Relaxed structures: Mo(110) on Ti2N(111) (anti-rutile structure)

The metal film is strained to fit the substrate, and the learned potential PET-MAD placed it. DFT then relaxed the substrate's upper half and the film's two nearest planes, with the rest of the film rigid.

The substrate's slab alone (24 N and 48 Ti atoms), relaxed in r2SCAN+rVV10:
72
Lattice="7.3538 5.5568 0 -9.9754 5.5568 0 0 0 27.3087" pbc="T T F"
N 1.325 1.003 5.5
N -2.874 6.56 5.5
N 2.902 6.56 5.5
Ti -2.825 2.21 5.558
Ti -7.024 7.767 5.558
Ti -1.248 7.767 5.558
Ti 0.097 2.614 5.78
Ti -7.46 4.924 5.756
Ti -1.684 4.924 5.756
Ti 4.093 4.924 5.756
Ti -4.102 8.171 5.78
Ti 1.674 8.171 5.78
Ti -4.511 5.348 5.914
Ti 1.265 5.348 5.914
Ti 7.042 5.348 5.914
N -1.577 3.179 6.795
N 4.2 3.179 6.795
N 0.001 8.736 6.795
Ti 1.385 1.049 7.737
Ti -2.814 6.606 7.737
Ti 2.963 6.606 7.737
Ti -1.505 1.461 7.94
Ti -3.228 3.717 7.915
Ti 2.548 3.717 7.915
N -4.481 5.35 7.95
N 1.295 5.35 7.95
N 7.071 5.35 7.95
Ti -5.704 7.018 7.94
Ti 0.072 7.018 7.94
Ti -1.651 9.274 7.915
Ti -6.132 4.132 8.15
Ti -0.356 4.132 8.15
Ti 5.421 4.132 8.15
N -3.155 1.981 9.091
N 2.622 1.981 9.091
N -1.577 7.538 9.091
Ti -4.355 5.349 10.008
Ti 1.421 5.349 10.008
Ti -2.778 10.906 10.008
Ti 0.918 2.488 10.158
N -6.035 4.174 10.23
N -0.259 4.174 10.23
N 5.518 4.174 10.23
Ti -3.281 8.044 10.158
Ti 2.495 8.044 10.158
Ti -7.242 5.869 10.332
Ti -1.465 5.869 10.332
Ti 4.311 5.869 10.332
Ti -1.979 3.015 10.402
Ti 3.797 3.015 10.402
Ti -0.402 8.571 10.402
N 0.916 0.871 11.376
N -3.283 6.428 11.376
N 2.494 6.428 11.376
Ti -0.897 1.288 12.313
Ti -5.964 4.096 12.278
Ti -0.188 4.096 12.278
Ti -5.097 6.845 12.313
Ti 0.68 6.845 12.313
Ti -4.387 9.653 12.278
Ti -2.886 4.781 12.496
Ti 2.89 4.781 12.496
Ti -1.309 10.338 12.496
Ti 2.164 1.947 12.594
N -1.899 3.029 12.611
N 3.877 3.029 12.611
Ti -2.035 7.504 12.594
Ti 3.741 7.504 12.594
N -0.322 8.586 12.611
N -6.832 5.795 12.673
N -1.055 5.795 12.673
N 4.721 5.795 12.673

The strained film alone (60 Mo atoms), relaxed in r2SCAN+rVV10:
60
Lattice="7.3538 5.5568 0 -9.9754 5.5568 0 0 0 27.3087" pbc="T T F"
Mo -0.015 2.461 14.853
Mo -2.501 3.202 14.853
Mo -4.986 3.943 14.853
Mo 2.436 4.314 14.853
Mo -7.471 4.684 14.853
Mo -0.049 5.054 14.853
Mo -2.535 5.795 14.853
Mo 4.887 6.166 14.853
Mo -5.02 6.536 14.853
Mo 2.402 6.907 14.853
Mo -7.505 7.277 14.853
Mo -0.083 7.648 14.853
Mo -2.569 8.389 14.853
Mo -5.054 9.129 14.853
Mo -2.603 10.982 14.853
Mo -1.232 1.542 17.109
Mo -3.717 2.283 17.109
Mo 1.22 3.395 17.109
Mo -1.266 4.135 17.109
Mo -3.751 4.876 17.109
Mo 3.671 5.247 17.109
Mo -6.236 5.617 17.109
Mo 1.186 5.988 17.109
Mo -8.722 6.358 17.109
Mo -1.3 6.729 17.109
Mo -3.785 7.469 17.109
Mo -6.27 8.21 17.109
Mo 1.152 8.581 17.109
Mo -1.334 9.322 17.109
Mo -3.819 10.063 17.109
Mo -0.009 2.468 19.421
Mo -2.494 3.208 19.421
Mo -4.979 3.949 19.421
Mo 2.443 4.32 19.421
Mo -7.465 4.69 19.421
Mo -0.043 5.061 19.421
Mo -2.528 5.802 19.421
Mo 4.894 6.172 19.421
Mo -5.013 6.542 19.421
Mo 2.409 6.913 19.421
Mo -7.499 7.283 19.421
Mo -0.077 7.654 19.421
Mo -2.562 8.395 19.421
Mo -5.047 9.136 19.421
Mo -2.596 10.988 19.421
Mo -1.234 1.541 21.643
Mo -3.72 2.282 21.643
Mo 1.217 3.394 21.643
Mo -1.268 4.134 21.643
Mo -3.754 4.875 21.643
Mo 3.668 5.246 21.643
Mo -6.239 5.616 21.643
Mo 1.183 5.987 21.643
Mo -8.724 6.357 21.643
Mo -1.302 6.728 21.643
Mo -3.788 7.469 21.643
Mo -6.273 8.209 21.643
Mo 1.149 8.58 21.643
Mo -1.336 9.321 21.643
Mo -3.822 10.062 21.643
